Relaxed point defects in AsCd2I3Cs2 (P-4m2)

Each is one defect in a periodic cell, named by the atoms that it adds and removes. Nearby atoms may have rearranged, and its site needn't be the most stable one. Unless it was free, the lattice is the bulk crystal's, which may come from another functional.

One I vacancy (As6Cd12Cs12I17, charge +1), relaxed in r2SCAN+rVV10:
47
Lattice="4.5815 -9.163 0 9.163 9.163 0 0 4.5815 15.1259" pbc="T T T"
As 9.14 -4.535 0.01
As 9.172 -0.008 0.028
As 9.148 4.6 0.015
As 9.177 9.119 0.001
Cd 4.3 -6.854 0.883
Cd 4.856 2.272 0.886
Cd 9.165 2.3 1.132
Cd 9.191 -2.272 1.217
Cd 9.136 6.858 1.216
Cd 4.581 -2.287 1.263
I 6.871 -2.404 3.218
I 2.287 -2.159 3.214
I 6.842 2.28 3.173
I 11.48 2.316 3.175
I 6.872 6.881 3.21
Cs 9.151 0.015 5.307
Cs 9.169 4.575 5.308
Cs 4.489 -4.526 5.379
Cs 4.672 -0.041 5.384
Cs 4.651 4.615 5.376
Cs 9.086 9.142 5.376
I 2.293 2.302 7.372
I 6.885 -2.303 7.601
I 6.884 2.294 7.578
I 11.443 2.296 7.578
I 6.879 6.876 7.596
I 11.438 6.899 7.593
Cs 4.571 -4.562 9.82
Cs 4.57 0.009 9.828
Cs 9.179 -0.01 9.818
Cs 4.595 4.582 9.833
Cs 9.166 4.596 9.824
Cs 9.161 9.165 9.829
I 2.278 2.315 11.91
I 6.891 2.27 11.934
I 11.455 2.294 11.94
I 6.876 -2.283 11.971
I 6.88 6.869 11.994
I 11.453 6.88 11.99
Cd 6.861 -0.003 13.944
Cd 2.255 0.07 13.934
Cd 6.908 4.517 13.937
Cd 2.295 4.601 13.942
Cd 11.451 4.54 13.956
Cd 6.861 9.212 13.958
As 4.563 0.074 15.099
As 4.593 4.511 15.093

One I vacancy (As6Cd12Cs12I17, charge -1), relaxed in r2SCAN+rVV10:
47
Lattice="4.5815 -9.163 0 9.163 9.163 0 0 4.5815 15.1259" pbc="T T T"
As 9.153 0.024 0.01
As 9.17 4.571 0.006
As 4.603 -8.991 0.106
As 4.602 -4.72 0.15
As 4.551 0.154 0.148
As 4.554 4.415 0.118
Cd 4.576 -2.282 0.918
Cd 9.128 -2.344 1.001
Cd 9.196 6.937 1.007
Cd 9.168 2.299 1.232
Cd 5.453 -6.872 1.493
Cd 3.682 2.297 1.5
I 6.875 -2.336 3.139
I 2.275 -2.235 3.149
I 6.797 2.299 3.125
I 11.533 2.296 3.131
I 6.868 6.88 3.111
Cs 4.552 -4.559 5.186
Cs 4.611 -0.011 5.187
Cs 9.158 0.035 5.189
Cs 4.611 4.606 5.205
Cs 9.163 4.553 5.186
Cs 9.128 9.142 5.217
I 2.29 2.292 7.332
I 2.293 -2.283 7.538
I 6.877 -2.293 7.523
I 6.861 2.295 7.549
I 6.873 6.876 7.532
I 11.461 2.295 7.558
Cs 4.598 -4.587 9.822
Cs 4.599 0.002 9.808
Cs 9.156 0.021 9.84
Cs 4.568 4.592 9.807
Cs 9.171 4.575 9.829
Cs 9.164 9.178 9.816
I 6.874 -2.286 11.93
I 2.308 2.258 11.915
I 6.881 6.882 11.915
I 11.456 6.871 11.916
I 6.859 2.333 11.955
I 11.461 2.294 11.988
Cd 6.863 0.071 14.036
Cd 2.296 4.525 14.028
Cd 2.344 -0.081 14.058
Cd 11.488 4.643 14.056
Cd 6.814 4.67 14.063
Cd 6.829 9.108 14.062

One I vacancy (As6Cd12Cs12I17, atomic moments summing to 0.4 μB), relaxed in r2SCAN+rVV10:
47
Lattice="4.5815 -9.163 0 9.163 9.163 0 0 4.5815 15.1259" pbc="T T T"
As 4.621 -4.609 0.041
As 9.1 -4.598 0.015
As 0.06 0.02 0.004
As 4.536 0.034 0.038
As 9.157 0.048 0.072
As 9.166 4.545 0.062
Cd 5.239 -6.884 1.121
Cd 4.574 -2.287 1.12
Cd 9.118 -2.286 1.118
Cd 3.91 2.304 1.124
Cd 9.208 6.876 1.118
Cd 9.166 2.299 1.324
I 6.767 2.302 3.14
I 11.562 2.3 3.147
I 6.873 6.878 3.14
I 6.854 -2.369 3.191
I 2.293 -2.203 3.204
Cs 9.159 0.041 5.233
Cs 9.166 4.55 5.237
Cs 4.51 -4.552 5.304
Cs 4.648 -0.015 5.291
Cs 4.644 4.622 5.29
Cs 9.094 9.124 5.307
I 2.286 2.292 7.34
I 6.886 -2.292 7.547
I 6.884 2.3 7.571
I 11.449 2.297 7.596
I 6.868 6.88 7.572
I 11.446 6.876 7.575
Cs 4.593 -4.601 9.834
Cs 4.604 -0.014 9.787
Cs 9.159 0.036 9.847
Cs 4.556 4.604 9.786
Cs 9.18 4.596 9.833
Cs 9.145 9.157 9.832
I 6.875 -2.285 11.941
I 2.322 2.205 11.871
I 6.842 2.391 11.914
I 11.471 6.86 11.949
I 11.461 2.295 12.03
I 6.865 6.89 11.953
Cd 6.853 0.155 13.885
Cd 2.307 4.445 13.873
Cd 2.302 -0.104 14.047
Cd 11.461 4.635 14.057
Cd 6.86 4.692 14.051
Cd 6.856 9.118 14.059
